Relaxed point defects in ZnP2 (P21/c)

Each is one defect in a periodic cell, named by the atoms that it adds and removes. Nearby atoms may have rearranged, and its site needn't be the most stable one. Unless it was free, the lattice is the bulk crystal's, which may come from another functional.

In in place of one P atom (InP31Zn16, charge +2, atomic moments summing to 1.1 μB), loosely relaxed in r2SCAN:
48
Lattice="7.1996 0 7.3599 1.611 7.2639 -7.3591 -1.611 7.2639 7.3591" pbc="T T T"
P 1.711 5.495 -4.549
Zn 1.73 9.059 -4.442
P 3.082 7.158 -4.241
Zn 3.887 6.566 -2.034
P 5.821 7.825 -1.604
P 0.853 5.424 -0.789
Zn 0.915 9.051 -0.791
In 0.877 12.751 -0.756
Zn 0.924 1.908 -0.737
P 2.247 3.794 -0.535
P 2.416 10.78 -0.513
P 2.17 7.117 -0.431
P 6.581 7.447 0.423
P 2.929 6.721 1.606
Zn 3.108 11.615 1.616
Zn 3.091 4.32 1.655
Zn 4.845 7.968 2.041
P 5.022 3.062 2.107
P 5.019 10.342 2.053
Zn 0.132 9.06 2.909
P 0.063 5.465 2.973
P 1.452 7.146 3.185
P 1.388 11.035 3.211
P 1.382 3.754 3.266
P 5.883 3.509 4.094
P 5.774 10.7 4.093
P 5.779 7.358 4.196
Zn 7.166 5.477 4.41
P 7.138 9.035 4.439
P 2.186 4.141 5.289
P 2.138 11.44 5.258
Zn 2.328 6.545 5.354
Zn 4.158 2.976 5.691
Zn 4.033 10.139 5.686
P 4.282 7.747 5.76
P 0.788 7.42 6.968
P 5.056 7.38 7.801
P 4.962 3.525 7.908
P 4.885 10.721 7.878
P 6.327 1.854 8.138
P 6.34 9.117 8.126
Zn 6.335 5.422 8.155
Zn 5.98 12.699 8.253
P 1.406 6.766 8.963
Zn 3.337 7.951 9.412
Zn 5.29 5.434 11.556
P 4.15 7.424 11.618
P 5.566 9.061 11.83

In in place of one P atom (InP31Zn16, charge +1, atomic moments summing to 0.6 μB), loosely relaxed in r2SCAN:
48
Lattice="7.1996 0 7.3599 1.611 7.2639 -7.3591 -1.611 7.2639 7.3591" pbc="T T T"
P 1.73 5.497 -4.56
Zn 1.717 9.054 -4.475
P 3.099 7.165 -4.254
Zn 3.896 6.57 -2.042
P 5.84 7.825 -1.61
Zn 0.908 1.917 -0.774
P 0.864 5.423 -0.803
Zn 0.897 9.064 -0.821
In 0.898 12.736 -0.757
P 2.26 3.791 -0.547
P 2.442 10.766 -0.523
P 2.173 7.127 -0.445
P 6.609 7.48 0.419
Zn 3.106 4.328 1.642
P 2.947 6.733 1.589
Zn 3.128 11.613 1.609
Zn 4.873 7.982 2.024
P 5.045 3.075 2.095
P 5.052 10.358 2.054
Zn 0.113 9.055 2.877
P 0.083 5.47 2.967
P 1.468 7.157 3.171
P 1.403 11.028 3.201
P 1.398 3.751 3.255
P 5.898 3.497 4.086
P 5.802 10.688 4.098
P 5.782 7.365 4.174
Zn 7.166 5.477 4.392
P 7.179 9.016 4.422
P 2.155 11.439 5.245
P 2.207 4.139 5.274
Zn 2.34 6.55 5.347
Zn 4.184 2.978 5.683
Zn 4.065 10.142 5.684
P 4.305 7.745 5.76
P 0.79 7.426 6.952
P 5.083 7.409 7.805
P 4.973 3.535 7.888
P 4.902 10.735 7.863
P 6.373 1.888 8.121
Zn 6.34 5.435 8.148
P 6.385 9.151 8.111
Zn 5.989 12.722 8.24
P 1.422 6.774 8.946
Zn 3.36 7.961 9.402
Zn 5.306 5.433 11.557
P 4.159 7.425 11.601
P 5.597 9.048 11.809

Cr in place of one P atom (CrP31Zn16, charge +1, atomic moments summing to 1.9 μB), relaxed in r2SCAN:
48
Lattice="7.1996 0 7.3599 1.611 7.2639 -7.3591 -1.611 7.2639 7.3591" pbc="T T T"
P 1.684 5.469 -4.509
Zn 1.711 9.069 -4.511
P 3.055 7.141 -4.278
Zn 3.861 6.574 -2.051
P 5.777 7.865 -1.631
Zn 0.919 1.796 -0.793
P 0.866 5.385 -0.752
Zn 0.936 9.121 -0.762
P 0.814 12.571 -0.71
P 2.262 3.717 -0.527
P 2.278 11.002 -0.461
P 2.163 7.114 -0.388
P 6.574 7.45 0.382
Zn 3.096 4.3 1.64
P 2.977 6.694 1.64
Zn 3.094 11.571 1.679
P 5.047 3.081 2.064
Zn 4.913 7.948 2.065
P 5.032 10.338 2.111
P 0.034 5.404 2.859
Zn 0.122 9.003 2.954
P 1.388 3.74 3.184
P 1.442 7.027 3.215
P 1.379 11.007 3.252
P 5.862 3.522 4.065
P 5.841 10.725 4.121
P 5.86 7.405 4.219
Zn 7.171 5.478 4.438
P 7.229 9.064 4.45
Cr 1.004 5.273 5.049
P 2.145 11.437 5.277
Zn 3.338 5.708 5.535
Zn 4.127 3.118 5.692
Zn 4.099 10.218 5.703
P 4.351 7.788 5.777
P 0.551 7.017 6.879
P 5.095 7.442 7.821
P 4.92 3.52 7.923
P 4.958 10.74 7.885
P 6.335 1.855 8.087
Zn 6.239 5.429 8.056
Zn 6.148 12.727 8.144
P 6.417 9.136 8.162
P 1.381 6.7 8.918
Zn 3.307 7.958 9.362
P 4.097 7.415 11.573
Zn 5.396 5.468 11.814
P 5.527 9.04 11.814

Cr in place of one P atom (CrP31Zn16, charge -1, atomic moments summing to 3.3 μB), loosely relaxed in r2SCAN:
48
Lattice="7.1996 0 7.3599 1.611 7.2639 -7.3591 -1.611 7.2639 7.3591" pbc="T T T"
P 1.639 5.513 -4.662
Zn 1.671 9.057 -4.471
P 3.032 7.144 -4.261
Zn 3.828 6.607 -2.03
P 5.79 7.869 -1.611
Zn 0.843 1.907 -0.789
P 0.78 5.384 -0.78
Zn 0.846 9.188 -0.794
Cr 1.675 12.261 -0.697
P 2.216 3.769 -0.547
P 2.064 7.119 -0.444
P 2.896 10.265 -0.417
P 6.615 7.425 0.388
Zn 3.041 4.337 1.644
P 2.884 6.748 1.586
Zn 3.092 11.608 1.635
Zn 4.871 7.976 2.013
P 5.02 3.114 2.067
P 5.028 10.386 2.131
Zn 0.06 9.067 2.886
P -0.065 5.5 3.079
P 1.315 3.795 3.25
P 1.393 7.154 3.169
P 1.334 11.06 3.197
P 5.85 3.507 4.074
P 5.742 7.373 4.206
P 5.821 10.759 4.15
Zn 7.152 5.476 4.368
P 7.133 9.041 4.451
P 2.102 11.459 5.241
P 2.148 4.194 5.265
Zn 2.209 6.66 5.379
Zn 4.136 3.034 5.695
Zn 4.061 10.193 5.702
P 4.242 7.769 5.776
P 0.519 7.272 6.929
Zn 6.47 12.74 7.665
P 5.04 7.427 7.81
P 4.912 3.554 7.915
P 4.915 10.826 7.861
P 6.31 1.9 8.122
P 6.323 9.187 8.115
Zn 6.285 5.443 8.232
P 1.34 6.788 8.903
Zn 3.314 7.962 9.407
P 4.111 7.375 11.615
P 5.524 9.043 11.801
Zn 5.403 5.47 12.276

Cr in place of one P atom (CrP31Zn16, atomic moments summing to 2.6 μB), loosely relaxed in r2SCAN:
48
Lattice="7.1996 0 7.3599 1.611 7.2639 -7.3591 -1.611 7.2639 7.3591" pbc="T T T"
P 1.68 5.492 -4.67
Zn 1.685 9.036 -4.444
P 3.05 7.133 -4.214
Zn 3.848 6.569 -2.006
P 5.76 7.882 -1.556
Zn 0.886 1.845 -0.759
P 0.802 5.396 -0.751
Zn 0.886 9.082 -0.762
P 2.217 3.75 -0.512
P 2.127 7.106 -0.408
P 2.29 10.897 -0.397
P 6.682 7.373 0.393
P 2.922 6.719 1.615
Zn 3.082 4.325 1.662
Zn 3.112 11.605 1.717
Zn 4.936 7.877 2.029
P 5.091 3.176 2.059
P 5.004 10.281 2.069
Zn 0.075 9.056 2.917
P -0.012 5.51 3.117
P 1.454 7.157 3.214
P 1.354 11.038 3.248
P 1.337 3.765 3.319
P 5.867 3.502 4.107
P 5.737 10.648 4.1
P 5.766 7.336 4.237
Zn 7.19 5.451 4.372
P 7.138 9.01 4.47
Zn 6.506 12.702 4.801
P 2.114 11.434 5.294
P 2.148 4.128 5.365
Zn 2.316 6.637 5.421
Cr -0.006 5.363 5.637
Zn 4.176 3.026 5.752
P 4.278 7.753 5.819
Zn 4.055 10.162 5.755
P 0.518 7.155 7.006
Zn 6.729 12.777 7.537
P 4.95 3.525 7.948
P 5.033 7.421 7.858
P 5.021 10.844 7.852
P 6.346 1.87 8.146
P 6.355 9.15 8.142
Zn 6.278 5.443 8.249
P 1.376 6.755 8.984
Zn 3.261 8.065 9.365
P 3.986 7.469 11.573
P 5.52 9.01 11.828

Cr in place of one P atom (CrP31Zn16, charge -3, atomic moments summing to 3.2 μB), loosely relaxed in r2SCAN:
48
Lattice="7.1996 0 7.3599 1.611 7.2639 -7.3591 -1.611 7.2639 7.3591" pbc="T T T"
P 1.633 5.489 -4.706
Zn 1.664 9.062 -4.486
P 3.014 7.124 -4.26
Zn 3.822 6.585 -2.036
P 5.794 7.862 -1.636
Zn 0.862 1.897 -0.756
P 0.786 5.373 -0.774
Zn 0.842 9.234 -0.767
Cr 1.764 12.275 -0.654
P 2.216 3.767 -0.493
P 2.065 7.112 -0.459
P 2.895 10.255 -0.355
P 6.6 7.419 0.386
P 2.869 6.741 1.588
Zn 3.088 11.606 1.646
Zn 3.047 4.341 1.663
Zn 4.859 7.985 2.008
P 5.014 3.101 2.117
P 5.042 10.384 2.12
Zn 0.054 9.068 2.877
P -0.091 5.493 3.056
P 1.307 3.809 3.199
P 1.379 7.138 3.183
P 1.352 11.058 3.174
P 5.847 3.503 4.12
P 5.761 7.399 4.201
P 5.825 10.788 4.156
Zn 7.171 5.484 4.365
P 7.144 9.075 4.462
Zn 7.053 12.721 4.981
P 2.071 11.443 5.243
P 2.109 4.166 5.257
Zn 2.232 6.608 5.368
Zn 4.105 3.014 5.661
Zn 4.076 10.213 5.685
P 4.239 7.793 5.751
P 0.583 7.297 6.92
Zn 6.48 12.716 7.578
P 5.008 7.444 7.81
P 4.9 10.852 7.833
P 4.891 3.544 7.875
P 6.294 1.898 8.11
P 6.294 9.204 8.115
Zn 6.261 5.447 8.208
P 1.342 6.78 8.914
Zn 3.292 7.977 9.448
P 4.144 7.371 11.616
P 5.542 9.052 11.826

Cr in place of one P atom (CrP31Zn16, charge -2, atomic moments summing to 2.8 μB), loosely relaxed in r2SCAN:
48
Lattice="7.1996 0 7.3599 1.611 7.2639 -7.3591 -1.611 7.2639 7.3591" pbc="T T T"
P 1.638 5.501 -4.683
Zn 1.669 9.062 -4.479
P 3.023 7.135 -4.259
Zn 3.821 6.592 -2.035
P 5.789 7.862 -1.627
Zn 0.85 1.897 -0.774
P 0.785 5.378 -0.785
Zn 0.853 9.212 -0.766
Cr 1.728 12.236 -0.66
P 2.215 3.766 -0.5
P 2.067 7.118 -0.455
P 2.905 10.266 -0.341
P 6.605 7.414 0.379
P 2.878 6.748 1.586
Zn 3.036 4.35 1.654
Zn 3.072 11.621 1.662
Zn 4.861 7.987 2.013
P 5.019 3.118 2.074
P 5.027 10.397 2.138
Zn 0.069 9.065 2.888
P -0.075 5.498 3.044
P 1.309 3.804 3.196
P 1.391 7.141 3.182
P 1.345 11.06 3.189
P 5.839 3.514 4.085
P 5.754 7.391 4.208
P 5.831 10.782 4.156
Zn 7.164 5.483 4.362
P 7.144 9.064 4.464
P 2.072 11.453 5.25
P 2.1 4.179 5.256
Zn 2.224 6.609 5.374
Zn 4.091 3.031 5.68
Zn 4.059 10.217 5.694
P 4.234 7.791 5.759
P 0.541 7.26 6.905
Zn 6.501 12.731 7.626
P 5.023 7.427 7.797
P 4.9 3.547 7.903
P 4.914 10.828 7.859
P 6.296 1.892 8.118
P 6.311 9.18 8.122
Zn 6.278 5.44 8.203
P 1.335 6.783 8.903
Zn 3.306 7.963 9.411
P 4.131 7.375 11.617
P 5.529 9.058 11.807
Zn 5.471 5.479 12.299
